Relaxed structures from a DFT study of the aqueous equilibrium [In(H2O)6]³⁺ + C9H6NO⁻ ⇌ [In(C9H6NO)(H2O)4]²⁺ + 2 H2O; ligand, in any protonation state: 8-hydroxyquinolinate

They can include metastable forms and fragments. Learned potentials proposed many of the starting structures.

A dissolved species (9 C, 14 H, 1 In, 1 N and 5 O atoms, charge +2, singlet), relaxed in B3LYP-D4 in a continuum of water:
30
pbc="F F F"
In -1.582 0.028 -0.606
O 0.037 -0.74 -1.736
C 1.196 -0.703 -1.086
C 2.385 -1.172 -1.639
C 3.599 -1.12 -0.917
C 3.666 -0.603 0.364
C 2.483 -0.11 0.972
C 2.436 0.441 2.28
C 1.243 0.898 2.804
C 0.072 0.809 2.025
N 0.095 0.298 0.801
C 1.255 -0.162 0.248
H 2.364 -1.587 -2.649
H 4.506 -1.502 -1.394
H 4.606 -0.565 0.916
H 3.358 0.497 2.863
H 1.186 1.325 3.806
H -0.892 1.157 2.402
O -3.171 0.916 0.659
O -3.043 -0.501 -2.195
O -2.202 -1.935 0.292
O -1.435 2.119 -1.426
H -2.718 -0.368 -3.103
H -3.467 1.804 0.393
H -3.065 -2.273 -0.004
H -0.634 2.266 -1.96
H -2.181 2.392 -1.987
H -3.976 0.376 0.754
H -3.893 -0.028 -2.143
H -2.224 -1.957 1.265

A dissolved species (9 C, 16 H, 1 In, 1 N and 6 O atoms, charge +2, singlet), relaxed in B3LYP-D4 in a continuum of water:
33
pbc="F F F"
In -1.341 0.708 -0.082
O -0.199 0.061 -1.808
C 0.931 -0.55 -1.501
C 1.805 -1.065 -2.459
C 3.005 -1.711 -2.086
C 3.373 -1.863 -0.761
C 2.52 -1.357 0.253
C 2.799 -1.457 1.642
C 1.917 -0.939 2.57
C 0.737 -0.313 2.121
N 0.459 -0.208 0.828
C 1.306 -0.706 -0.117
H 1.543 -0.961 -3.515
H 3.655 -2.098 -2.875
H 4.301 -2.363 -0.48
H 3.72 -1.95 1.963
H 2.112 -1.005 3.641
H 0.014 0.106 2.822
O -1.27 2.284 1.615
O -3.253 1.647 -0.727
O -2.398 -1.249 -0.815
O -2.579 -0.128 1.673
O -0.518 2.675 -1.046
H -0.353 2.553 -1.996
H -2.627 0.485 2.427
H -3.162 2.234 -1.498
H -2 2.925 1.573
H -2.17 -1.397 -1.748
H -1.054 3.482 -0.965
H -0.457 2.818 1.608
H -3.368 -1.299 -0.766
H -3.499 -0.365 1.467
H -3.952 1.008 -0.955

A dissolved species (9 C, 18 H, 1 In, 1 N and 7 O atoms, charge +2, singlet), relaxed in B3LYP-D4 in a continuum of water:
36
pbc="F F F"
In -1.338 -1.601 -0.477
O -0.655 -0.348 1.045
C 0.565 0.165 1.164
C 1.566 -0.412 1.941
C 2.834 0.197 2.088
C 3.135 1.393 1.467
C 2.155 2.021 0.657
C 2.372 3.247 -0.022
C 1.382 3.809 -0.808
C 0.156 3.142 -0.934
N -0.052 1.996 -0.293
C 0.882 1.396 0.506
H 1.348 -1.354 2.448
H 3.584 -0.295 2.712
H 4.111 1.868 1.582
H 3.34 3.742 0.085
H 1.534 4.751 -1.335
H -0.667 3.512 -1.548
O 0.153 -0.662 -2.046
O -2.334 0.469 -1.275
O -1.527 -3.369 1.088
O -3.426 -1.177 0.622
O 0.689 -2.803 -0.442
O -2.286 -2.818 -1.816
H -2.15 -2.475 -2.712
H -3.321 -1.037 1.578
H -0.208 -0.022 -2.679
H -2.477 0.569 -2.23
H -2.335 -3.897 0.973
H 0.651 -3.451 0.28
H 0.61 -1.329 -2.584
H 1.481 -2.267 -0.269
H -3.217 0.504 -0.867
H -4.043 -1.922 0.54
H -0.951 1.509 -0.441
H -1.561 -3.048 2.005

A dissolved species (9 C, 16 H, 1 In, 1 N and 6 O atoms, charge +2, singlet), relaxed in B3LYP-D4 in a continuum of water:
33
pbc="F F F"
In 1.72 0.784 1.796
O 0.492 -0.169 0.399
C -0.509 0.252 -0.352
C -1.031 1.544 -0.412
C -2.112 1.863 -1.266
C -2.704 0.919 -2.083
C -2.213 -0.411 -2.063
C -2.741 -1.462 -2.856
C -2.215 -2.741 -2.787
C -1.145 -2.993 -1.917
N -0.651 -2.005 -1.174
C -1.126 -0.724 -1.199
H -0.591 2.321 0.216
H -2.481 2.892 -1.271
H -3.537 1.171 -2.741
H -3.576 -1.245 -3.527
H -2.611 -3.556 -3.392
H -0.678 -3.972 -1.806
O 1.289 -1.064 3.073
O 3.424 -0.31 0.738
O 2.059 2.554 0.4
O 2.924 1.575 3.255
O -0.038 1.834 2.775
H 2.049 -1.382 3.59
H 3.12 -0.997 0.121
H 3.852 1.522 2.98
H 1.789 2.407 -0.522
H 0.005 1.853 3.746
H -0.913 1.469 2.556
H 2.989 2.838 0.362
H 0.131 -2.186 -0.538
H 4.055 -0.751 1.332
H 0.974 -1.832 2.566

A dissolved species (9 C, 14 H, 1 In, 1 N and 5 O atoms, charge +2, singlet), relaxed in B3LYP-D4 in a continuum of water:
30
pbc="F F F"
In -1.579 0.032 -0.61
O 0.041 -0.732 -1.74
C 1.199 -0.694 -1.09
C 2.389 -1.162 -1.642
C 3.603 -1.11 -0.92
C 3.668 -0.593 0.361
C 2.485 -0.103 0.97
C 2.437 0.447 2.278
C 1.243 0.903 2.802
C 0.073 0.814 2.022
N 0.097 0.304 0.798
C 1.257 -0.155 0.245
H 2.369 -1.576 -2.653
H 4.51 -1.491 -1.396
H 4.609 -0.555 0.915
H 3.359 0.503 2.862
H 1.186 1.33 3.804
H -0.892 1.162 2.399
O -3.177 0.922 0.644
O -3.041 -0.498 -2.198
O -2.194 -1.931 0.294
O -1.444 2.123 -1.43
H -2.725 -0.353 -3.107
H -3.64 1.686 0.257
H -3.071 -2.256 0.026
H -0.635 2.281 -1.948
H -2.183 2.389 -2.005
H -3.867 0.299 0.93
H -3.893 -0.032 -2.135
H -2.186 -1.955 1.267

A dissolved species with 12 outer waters (9 C, 38 H, 1 In, 1 N and 17 O atoms, charge +2, singlet), relaxed in B3LYP-D4 in a continuum of water:
66
pbc="F F F"
In 0.386 0.5 -0.106
O 2.025 -0.092 -1.416
C 3.236 0.032 -0.862
C 4.403 -0.321 -1.528
C 5.668 -0.17 -0.912
C 5.794 0.333 0.369
C 4.629 0.708 1.087
C 4.649 1.238 2.403
C 3.469 1.581 3.033
C 2.248 1.396 2.352
N 2.206 0.898 1.124
C 3.352 0.554 0.47
H 4.33 -0.717 -2.543
H 6.561 -0.46 -1.471
H 6.771 0.451 0.841
H 5.609 1.369 2.907
H 3.459 1.991 4.043
H 1.294 1.651 2.815
O -0.936 1.211 1.49
O -1.081 0.102 -1.656
O 0.145 -1.541 0.686
O 0.34 2.592 -0.915
H -1.067 -0.768 -2.141
H -1.178 2.184 1.503
H -0.765 -1.934 0.623
H 0.793 2.557 -1.799
H -0.595 2.878 -1.086
H -1.775 0.706 1.599
H -2.022 0.308 -1.379
H 0.401 -1.606 1.654
O -2.336 -2.63 0.671
H -2.704 -2.847 -0.225
H -2.373 -3.45 1.186
O 1.749 2.023 -3.155
H 1.209 1.83 -3.936
H 1.893 1.151 -2.717
O -5.071 -0.998 -2.119
H -4.455 -1.769 -2.103
H -5.221 -0.812 -3.059
O -1.635 -0.661 4.201
H -2.115 -1.266 4.787
H -2.208 -0.561 3.412
O -2.294 3.253 -1.133
H -2.833 2.426 -1.111
H -2.676 3.815 -1.824
O 0.706 -1.712 3.268
H -0.109 -1.316 3.671
H 1.435 -1.135 3.541
O -3.165 -0.333 1.767
H -4.059 -0.335 2.141
H -2.992 -1.242 1.405
O -3.233 -3.036 -1.841
H -3.487 -3.939 -2.087
H -2.4 -2.838 -2.341
O 1.584 -2.615 -2.308
H 1.672 -3.19 -1.533
H 1.773 -1.7 -1.973
O -1.617 3.77 1.461
H -1.993 3.766 0.549
H -2.362 3.965 2.049
O -3.489 0.79 -0.83
H -3.477 0.462 0.096
H -4.132 0.211 -1.315
O -0.953 -2.194 -3.017
H -0.963 -2.054 -3.976
H -0.018 -2.459 -2.786

A dissolved species with 12 outer waters (9 C, 40 H, 1 In, 1 N and 18 O atoms, charge +2, singlet), relaxed in B3LYP-D4 in a continuum of water:
69
pbc="F F F"
In 0.462 -0.322 0.488
O 1.135 -0.695 -1.606
C 2.22 -1.453 -1.693
C 2.763 -1.862 -2.909
C 3.924 -2.667 -2.956
C 4.566 -3.085 -1.805
C 4.048 -2.696 -0.543
C 4.628 -3.074 0.696
C 4.063 -2.658 1.885
C 2.906 -1.855 1.849
N 2.348 -1.487 0.705
C 2.878 -1.881 -0.488
H 2.273 -1.548 -3.833
H 4.316 -2.963 -3.933
H 5.462 -3.707 -1.845
H 5.525 -3.699 0.693
H 4.49 -2.938 2.849
H 2.429 -1.508 2.767
O 1.321 0.883 2.325
O -1.488 0.61 0.116
O -0.499 -2.366 -0.121
O -0.464 -1.149 2.392
O 1.18 1.75 -0.222
H 1.156 1.852 -1.197
H -0.747 -0.478 3.057
H -1.515 1.16 -0.732
H 0.658 1.078 3.032
H -0.883 -2.325 -1.031
H 0.691 2.535 0.153
H 1.704 1.735 2.068
H -1.173 -2.757 0.481
H -1.188 -1.815 2.301
H -2.289 0.019 0.063
O -2.181 -3.183 1.873
H -2.02 -4.039 2.296
H -3.116 -3.202 1.535
O -0.824 1.029 3.961
H -1.425 1.635 3.461
H -0.969 1.181 4.906
O -0.138 3.859 0.774
H 0.428 4.45 1.325
H -0.834 3.493 1.366
O 0.876 1.527 -2.982
H 1.036 0.596 -2.67
H 1.451 1.684 -3.744
O -4.64 -3.026 0.782
H -4.781 -3.705 0.104
H -4.418 -2.202 0.284
O -1.772 4.575 -1.304
H -1.357 5.207 -1.911
H -1.126 4.457 -0.566
O -1.662 1.982 -2.128
H -0.784 1.895 -2.566
H -1.76 2.944 -1.907
O -3.829 -0.645 -0.298
H -3.763 -0.51 -1.278
H -4.482 0.006 0.002
O 1.499 5.517 2.239
H 1.359 5.449 3.197
H 2.434 5.288 2.115
O -1.07 -1.912 -2.742
H -0.281 -1.356 -2.553
H -1.815 -1.282 -2.858
O -3.213 -0.108 -2.876
H -2.758 0.759 -2.733
H -3.798 0.007 -3.64
O -2.114 2.464 2.088
H -2.017 1.779 1.385
H -3.038 2.754 2.058
